Relaxed crystal structures

HoCl2F (C2/c), relaxed in r2SCAN+rVV10:
{"group": "C2/c", "cell": {"a": 8.799, "b": 5.697, "c": 6.743, "beta": 109.99}, "sites": [["Ho", "4e", 0, 0.2315, 0.25], ["Cl", "8f", 0.1901, 0.4772, 0.6041], ["F", "4a", 0, 0, 0]]}

Ge2Cl3F (P-1), relaxed in r2SCAN+rVV10:
{"group": "P-1", "cell": {"a": 4.53, "b": 8.063, "c": 8.64, "alpha": 77.59, "beta": 83.25, "gamma": 86.95}, "sites": [["Ge", "2i", 0.163, 0.4946, 0.175], ["Ge", "2i", 0.279, 0.8201, 0.5121], ["Cl", "2i", 0.0137, 0.0405, 0.6844], ["Cl", "2i", 0.4823, 0.7085, 0.877], ["Cl", "2i", 0.4772, 0.6194, 0.3107], ["F", "2i", 0.0316, 0.3328, 0.3934]]}

Ca2Cl3F (C2/m), relaxed in r2SCAN+rVV10:
{"group": "C2/m", "cell": {"a": 14.843, "b": 4.086, "c": 9.919, "beta": 114.2}, "sites": [["Ca", "4i", 0.1026, 0, 0.4365], ["Ca", "4i", 0.3603, 0, 0.1802], ["Cl", "4i", 0.1565, 0, 0.0076], ["Cl", "4i", 0.2818, 0, 0.3861], ["Cl", "4i", 0.4451, 0, 0.759], ["F", "4i", 0.0679, 0, 0.6461]]}

RbClF (I4/mmm), relaxed in r2SCAN+rVV10:
{"group": "I4/mmm", "cell": {"a": 3.939, "c": 18.581}, "sites": [["Rb", "4e", 0, 0, 0.1675], ["Cl", "4e", 0, 0, 0.4438], ["F", "4e", 0, 0, 0.3149]]}

RbClF (I4/mmm), relaxed in PBE0:
{"group": "I4/mmm", "cell": {"a": 4.015, "c": 19.085}, "sites": [["Rb", "4e", 0, 0, 0.1715], ["Cl", "4e", 0, 0, 0.4467], ["F", "4e", 0, 0, 0.317]]}

HoClF2 (P42/mnm), relaxed in r2SCAN+rVV10:
{"group": "P4_2/mnm", "cell": {"a": 5.444, "c": 11.045}, "sites": [["Ho", "4e", 0, 0, 0.1815], ["Cl", "4f", 0.2278, 0.2278, 0], ["F", "8j", 0.2224, 0.2224, 0.2972]]}

HoClF2 (Pnma), relaxed in r2SCAN+rVV10:
{"group": "Pnma", "cell": {"a": 6.958, "b": 6.466, "c": 5.11}, "sites": [["Ho", "4c", 0.3784, 0.25, 0.1141], ["Cl", "4c", 0.5285, 0.25, 0.5971], ["F", "8d", 0.1587, 0.0585, 0.3954]]}

Ca2Cl3F (Ibam), relaxed in r2SCAN+rVV10:
{"group": "Ibam", "cell": {"a": 12.567, "b": 6.602, "c": 6.038}, "sites": [["Ca", "8j", 0.1026, 0.1998, 0], ["Cl", "4b", 0.5, 0, 0.25], ["Cl", "8j", 0.1909, 0.8247, 0], ["F", "4a", 0, 0, 0.25]]}

Ca2Cl3F (C2/c), relaxed in r2SCAN+rVV10:
{"group": "C2/c", "cell": {"a": 14.53, "b": 6.601, "c": 6.153, "beta": 120.86}, "sites": [["Ca", "8f", 0.1014, 0.1992, 0.137], ["Cl", "4e", 0, 0.5136, 0.25], ["Cl", "8f", 0.1944, 0.8299, 0.1803], ["F", "4e", 0, -0.0122, 0.25]]}

RbClF (P4/mmm), relaxed in r2SCAN+rVV10:
{"group": "P4/mmm", "cell": {"a": 3.806, "c": 9.951}, "sites": [["Rb", "2h", 0.5, 0.5, 0.2967], ["Cl", "1a", 0, 0, 0], ["Cl", "1b", 0, 0, 0.5], ["F", "2g", 0, 0, 0.189]]}
